Relaxed structures: Fm-3m Ag(110) on I4/mcm BaTe2(112)

6 cells of Ag(110) on 1 of BaTe2(112), with [1-1-1] along [11-1]; the film is strained by +1.9% and −4.1% in the plane and +1.4% along its normal. The learned potential PET-MAD placed the film on the substrate, for up to three pairs of terminations. DFT then relaxed up to 6 Å on each side of the interface, with the rest of the substrate held and the rest of the film rigid, and the same atoms of each slab alone.

The interface (Ag48Ba14Te28), relaxed in r2SCAN+rVV10:
90
Lattice="6.7786 0 0 0 10.1912 0 0 0 48" pbc="T T F"
Te 5.68 7.645 7.074
Te 4.517 1.152 7.997
Te 4.516 3.946 7.998
Ba 1.087 5.148 8.142
Ba 1.089 10.141 8.145
Te 3.592 7.648 8.9
Te 1.753 2.55 10.45
Ba 4.125 0.016 11.39
Ba 4.123 5.083 11.389
Te 0.747 6.253 11.415
Te 0.749 9.028 11.416
Te 6.461 2.548 12.322
Te 4.729 7.643 13.841
Ba 0.291 0 14.762
Te 3.68 1.152 14.762
Te 3.68 3.944 14.762
Ba 0.291 5.096 14.762
Te 2.631 7.643 15.683
Te 0.899 2.548 17.202
Ba 3.239 0 18.123
Ba 3.239 5.096 18.123
Te 6.628 6.247 18.123
Te 6.628 9.04 18.123
Te 5.579 2.548 19.043
Te 3.847 7.643 20.562
Ba 6.187 0 21.483
Te 2.798 1.152 21.483
Te 2.798 3.944 21.483
Ba 6.187 5.096 21.483
Te 1.748 7.643 22.404
Te 0.017 2.548 23.923
Ba 2.401 5.142 24.815
Te 5.835 6.231 24.813
Te 5.837 9.023 24.805
Ba 2.414 10.129 24.812
Te 4.676 2.53 25.763
Te 3.07 7.637 27.253
Ba 5.162 5.094 28.131
Ba 5.275 10.146 28.109
Te 1.772 3.911 28.202
Te 1.886 1.089 28.275
Te 0.612 7.486 29.301
Ag 3.169 1.331 30.809
Ag 0.87 4.678 30.768
Ag 3.05 6.487 30.777
Ag 0.874 9.911 30.808
Ag 5.418 2.955 30.884
Ag 5.264 8.124 30.951
Ag 5.354 5.551 32.143
Ag 5.376 0.473 32.236
Ag 3.135 3.888 32.208
Ag 0.887 2.176 32.27
Ag 0.838 7.274 32.306
Ag 3.088 9.007 32.312
Ag 3.128 1.351 33.713
Ag 5.383 3.048 33.744
Ag 0.854 4.73 33.663
Ag 3.136 6.412 33.687
Ag 0.841 9.849 33.72
Ag 5.368 8.135 33.781
Ag 5.377 0.504 35.184
Ag 0.867 2.193 35.188
Ag 3.112 3.894 35.165
Ag 5.386 5.584 35.156
Ag 0.876 7.27 35.161
Ag 3.109 8.988 35.195
Ag 3.122 1.341 36.622
Ag 5.381 3.039 36.622
Ag 0.862 4.738 36.622
Ag 3.122 6.436 36.622
Ag 5.381 8.135 36.622
Ag 0.862 9.833 36.622
Ag 5.386 0.499 38.069
Ag 0.867 2.197 38.069
Ag 3.126 3.896 38.069
Ag 5.386 5.595 38.069
Ag 0.867 7.293 38.069
Ag 3.126 8.992 38.069
Ag 3.122 1.344 39.575
Ag 5.382 3.042 39.575
Ag 0.863 4.741 39.575
Ag 3.122 6.439 39.575
Ag 5.382 8.138 39.575
Ag 0.863 9.836 39.575
Ag 5.381 0.495 40.93
Ag 0.862 2.194 40.93
Ag 3.121 3.892 40.93
Ag 5.381 5.591 40.93
Ag 0.862 7.289 40.93
Ag 3.121 8.988 40.93

The strained slab of Fm-3m Ag(110) alone (Ag48), relaxed in r2SCAN+rVV10:
48
Lattice="6.7786 0 0 0 10.1912 0 0 0 24" pbc="T T F"
Ag 3.142 1.325 6.959
Ag 5.407 3.018 6.956
Ag 0.885 4.721 6.955
Ag 3.139 6.429 6.956
Ag 5.4 8.125 6.955
Ag 0.882 9.818 6.958
Ag 5.403 0.477 8.317
Ag 0.886 2.174 8.32
Ag 3.148 3.873 8.309
Ag 5.402 5.572 8.304
Ag 0.88 7.269 8.317
Ag 3.144 8.969 8.318
Ag 3.146 1.324 9.829
Ag 5.404 3.024 9.826
Ag 0.885 4.721 9.824
Ag 3.147 6.415 9.825
Ag 5.403 8.116 9.827
Ag 0.884 9.817 9.83
Ag 5.403 0.472 11.271
Ag 0.884 2.171 11.27
Ag 3.142 3.87 11.269
Ag 5.403 5.566 11.269
Ag 0.885 7.264 11.27
Ag 3.144 8.963 11.27
Ag 3.143 1.319 12.737
Ag 5.402 3.018 12.737
Ag 0.883 4.716 12.737
Ag 3.143 6.415 12.737
Ag 5.402 8.114 12.737
Ag 0.883 9.812 12.737
Ag 5.407 0.478 14.184
Ag 0.888 2.176 14.184
Ag 3.147 3.875 14.184
Ag 5.407 5.573 14.184
Ag 0.888 7.272 14.184
Ag 3.147 8.97 14.184
Ag 3.143 1.322 15.69
Ag 5.402 3.021 15.69
Ag 0.883 4.72 15.69
Ag 3.143 6.418 15.69
Ag 5.402 8.117 15.69
Ag 0.883 9.815 15.69
Ag 5.402 0.474 17.045
Ag 0.882 2.172 17.045
Ag 3.142 3.871 17.045
Ag 5.402 5.57 17.045
Ag 0.882 7.268 17.045
Ag 3.142 8.967 17.045
